Relaxed structures: I41/amd TaBO4(110) on P42/mnm TiO2(101)

2 cells of TaBO4(110) on 2 of TiO2(101), with [001] along [10-1]; the film is strained by +4.6% and −0.5% in the plane and −2.1% along its normal. The learned potential PET-MAD placed the film on the substrate, for up to three pairs of terminations. DFT then relaxed up to 6 Å on each side of the interface, with the rest of the substrate held and the rest of the film rigid, and the same atoms of each slab alone.

The interface (16 B, 128 O, 16 Ta and 32 Ti atoms), relaxed in r2SCAN+rVV10:
192
Lattice="0 5.4581 0 -9.175 0 0 0 0 50.4" pbc="T T F"
O -8.214 1.795 6.949
O -3.626 1.795 6.949
O -7.845 4.523 6.95
O -3.257 4.523 6.95
Ti -8.947 0.342 7.754
Ti -4.359 0.342 7.754
Ti -7.109 3.07 7.755
Ti -2.522 3.07 7.755
O -5.978 1.435 8.394
O -1.391 1.435 8.394
O -5.492 4.165 8.395
O -0.904 4.165 8.395
O -8.252 0.213 9.427
O -3.664 0.213 9.427
O -7.805 2.943 9.427
O -3.218 2.943 9.427
Ti -6.774 1.361 10.107
Ti -2.187 1.361 10.107
Ti -4.694 4.089 10.105
Ti -0.107 4.089 10.105
O -5.501 2.569 10.896
O -0.913 2.569 10.896
O -5.969 5.298 10.896
O -1.381 5.298 10.896
O -7.771 1.347 11.864
O -3.183 1.347 11.864
O -8.284 4.076 11.866
O -3.697 4.076 11.866
Ti -4.588 2.554 12.633
Ti 0 2.554 12.633
Ti -6.881 5.283 12.633
Ti -2.294 5.283 12.633
O -5.485 0.998 13.389
O -0.898 0.998 13.389
O -5.983 3.727 13.389
O -1.396 3.727 13.389
O -8.277 2.507 14.362
O -3.689 2.507 14.362
O -7.779 5.237 14.362
O -3.192 5.237 14.362
Ti -4.588 0.952 15.118
Ti 0 0.952 15.118
Ti -6.881 3.681 15.118
Ti -2.294 3.681 15.118
O -5.983 2.125 15.875
O -1.396 2.125 15.875
O -5.485 4.854 15.875
O -0.898 4.854 15.875
O -8.277 0.905 16.848
O -3.689 0.905 16.848
O -7.779 3.634 16.848
O -3.192 3.634 16.848
Ti -6.881 2.078 17.604
Ti -2.294 2.078 17.604
Ti -4.588 4.807 17.604
Ti 0 4.807 17.604
O -5.983 0.522 18.36
O -1.396 0.522 18.36
O -5.485 3.251 18.36
O -0.898 3.251 18.36
O -7.779 2.032 19.333
O -3.192 2.032 19.333
O -8.277 4.761 19.333
O -3.689 4.761 19.333
Ti -6.881 0.476 20.09
Ti -2.294 0.476 20.09
Ti -4.588 3.205 20.09
Ti 0 3.205 20.09
O -5.518 1.678 20.823
O -5.965 4.416 20.832
O -0.923 1.645 20.894
O -1.389 4.379 20.86
O -7.803 0.448 21.795
O -3.236 0.386 21.794
O -3.683 3.141 21.809
O -8.259 3.151 21.775
Ti -4.705 1.558 22.534
Ti -6.945 4.302 22.516
Ti -2.283 4.334 22.542
Ti -0.061 1.464 22.634
O -5.557 0.119 23.366
O -1.002 0.105 23.377
O -1.282 2.845 23.41
O -5.981 2.852 23.355
O -7.927 4.336 24.141
O -3.676 1.524 24.154
O -3.178 4.182 24.32
O -8.159 1.421 24.372
Ti -2.369 2.485 24.923
Ti -7.08 2.752 24.962
Ti -4.462 5.29 25.027
Ti -8.939 5.295 25.517
O -1.064 1.435 25.841
O -5.765 4.303 25.863
O -8.257 3.484 26.289
O -3.612 0.531 26.409
O -6.164 2.039 26.544
O -2.853 2.943 26.724
O -1.26 4.751 26.719
O -7.737 0.274 26.859
Ta -2.114 1.055 27.547
B -6.793 1.171 27.53
B -2.029 3.818 27.557
Ta -6.76 3.904 27.573
O -5.901 0.191 28.216
O -1.236 2.833 28.283
O -7.449 2.117 28.408
O -2.794 4.756 28.415
O -5.17 3.448 28.82
O -0.585 0.698 28.898
O -3.588 1.516 28.919
O -8.185 4.265 28.964
Ta -8.998 2.473 29.703
B -4.414 2.479 29.658
B -9.005 5.211 29.71
Ta -4.397 5.208 29.662
O -5.24 1.518 30.422
O -8.219 0.712 30.502
O -3.643 3.437 30.47
O -0.647 4.243 30.467
O -1.327 2.065 31.047
O -5.909 4.799 31.029
O -2.941 0.147 31.065
O -7.521 2.882 31.075
Ta -6.71 1.11 31.83
B -2.121 1.111 31.83
B -6.709 3.84 31.83
Ta -2.122 3.839 31.83
O -1.342 0.147 32.621
O -2.906 2.076 32.616
O -5.929 2.876 32.621
O -7.494 4.805 32.616
O -5.199 0.711 33.19
O -8.225 1.512 33.186
O -0.611 3.44 33.19
O -3.638 4.241 33.186
B -9.004 2.476 33.977
Ta -4.415 2.477 33.977
Ta -9.003 5.206 33.977
B -4.416 5.205 33.977
O -3.619 0.709 34.761
O -0.622 1.513 34.762
O -8.206 3.438 34.761
O -5.21 4.242 34.762
O -7.501 0.148 35.338
O -5.912 2.073 35.341
O -2.913 2.877 35.338
O -1.325 4.803 35.341
B -6.709 1.111 36.125
Ta -2.122 1.11 36.125
Ta -6.71 3.839 36.125
B -2.121 3.84 36.125
O -5.929 0.147 36.916
O -7.494 2.076 36.911
O -1.342 2.876 36.916
O -2.906 4.805 36.911
O -0.611 0.711 37.485
O -3.638 1.512 37.48
O -5.199 3.44 37.485
O -8.225 4.241 37.48
Ta -9.003 2.477 38.272
B -4.416 2.476 38.272
B -9.004 5.205 38.272
Ta -4.415 5.206 38.272
O -8.207 0.705 39.054
O -5.208 1.518 39.056
O -3.619 3.434 39.054
O -0.62 4.247 39.056
O -2.91 0.154 39.624
O -1.329 2.069 39.625
O -7.498 2.883 39.624
O -5.916 4.798 39.625
Ta -6.71 1.111 40.427
B -2.12 1.111 40.387
B -6.708 3.841 40.387
Ta -2.122 3.84 40.427
O -1.296 0.165 41.176
O -2.948 2.056 41.173
O -5.883 2.894 41.176
O -7.535 4.785 41.173
O -5.35 0.636 41.849
O -8.071 1.587 41.846
O -0.763 3.365 41.849
O -3.483 4.316 41.846
Ta -4.415 2.475 42.45
Ta -9.002 5.204 42.45
B -9.003 2.476 42.732
B -4.416 5.205 42.732
O -3.869 0.915 43.455
O -0.372 1.307 43.455
O -8.457 3.644 43.455
O -4.96 4.036 43.455

The strained slab of I41/amd TaBO4(110) alone (16 B, 64 O and 16 Ta atoms), relaxed in r2SCAN+rVV10:
96
Lattice="0 5.4581 0 -9.175 0 0 0 0 30.24" pbc="T T F"
O -6.573 2.674 6.573
O -7.382 0.283 6.886
O -2.696 2.696 6.893
O -1.581 5.042 6.856
B -7.174 1.6 7.247
B -2.117 3.868 7.596
Ta -2.132 1.134 7.878
Ta -6.739 4.147 7.879
O -5.547 0.089 8.387
O -1.139 2.96 8.426
O -7.644 2.147 8.456
O -2.971 4.709 8.52
O -0.642 0.747 9.148
O -5.262 3.345 9.1
O -3.57 1.501 9.167
O -8.182 4.367 9.151
B -4.454 2.432 9.911
Ta -9.01 2.521 9.902
Ta -4.401 5.129 9.888
B -9.026 5.266 9.951
O -8.234 0.75 10.71
O -5.237 1.469 10.671
O -3.651 3.395 10.705
O -0.629 4.271 10.683
O -2.905 0.142 11.268
O -1.327 2.084 11.258
O -7.51 2.894 11.255
O -5.93 4.785 11.255
Ta -6.712 1.108 12.048
B -2.123 1.109 12.047
B -6.711 3.838 12.047
Ta -2.125 3.837 12.048
O -1.344 0.146 12.838
O -2.908 2.074 12.833
O -5.931 2.875 12.838
O -7.496 4.803 12.833
O -5.201 0.71 13.408
O -8.227 1.51 13.403
O -0.613 3.439 13.408
O -3.64 4.239 13.403
B -9.006 2.475 14.194
Ta -4.418 2.475 14.195
Ta -9.005 5.204 14.195
B -4.418 5.204 14.194
O -3.621 0.707 14.979
O -0.624 1.511 14.98
O -8.208 3.436 14.979
O -5.212 4.24 14.98
O -7.503 0.146 15.556
O -5.915 2.072 15.559
O -2.916 2.876 15.556
O -1.327 4.801 15.559
B -6.711 1.109 16.342
Ta -2.125 1.108 16.343
Ta -6.712 3.837 16.343
B -2.123 3.838 16.342
O -5.931 0.146 17.133
O -7.496 2.074 17.128
O -1.344 2.875 17.133
O -2.908 4.803 17.128
O -0.613 0.71 17.702
O -3.64 1.51 17.698
O -5.201 3.439 17.702
O -8.227 4.239 17.698
Ta -9.005 2.475 18.489
B -4.418 2.475 18.489
B -9.006 5.204 18.489
Ta -4.418 5.204 18.489
O -8.209 0.703 19.271
O -5.21 1.516 19.273
O -3.622 3.432 19.271
O -0.622 4.245 19.273
O -2.913 0.153 19.841
O -1.331 2.067 19.843
O -7.5 2.882 19.841
O -5.919 4.796 19.843
Ta -6.712 1.11 20.645
B -2.123 1.11 20.604
B -6.71 3.839 20.604
Ta -2.124 3.839 20.645
O -1.298 0.163 21.393
O -2.95 2.055 21.39
O -5.885 2.892 21.393
O -7.538 4.784 21.39
O -5.353 0.635 22.067
O -8.073 1.585 22.064
O -0.765 3.364 22.067
O -3.486 4.314 22.064
Ta -4.417 2.474 22.668
Ta -9.004 5.203 22.668
B -9.005 2.474 22.95
B -4.418 5.204 22.95
O -3.871 0.913 23.672
O -0.375 1.305 23.672
O -8.459 3.643 23.672
O -4.962 4.034 23.672
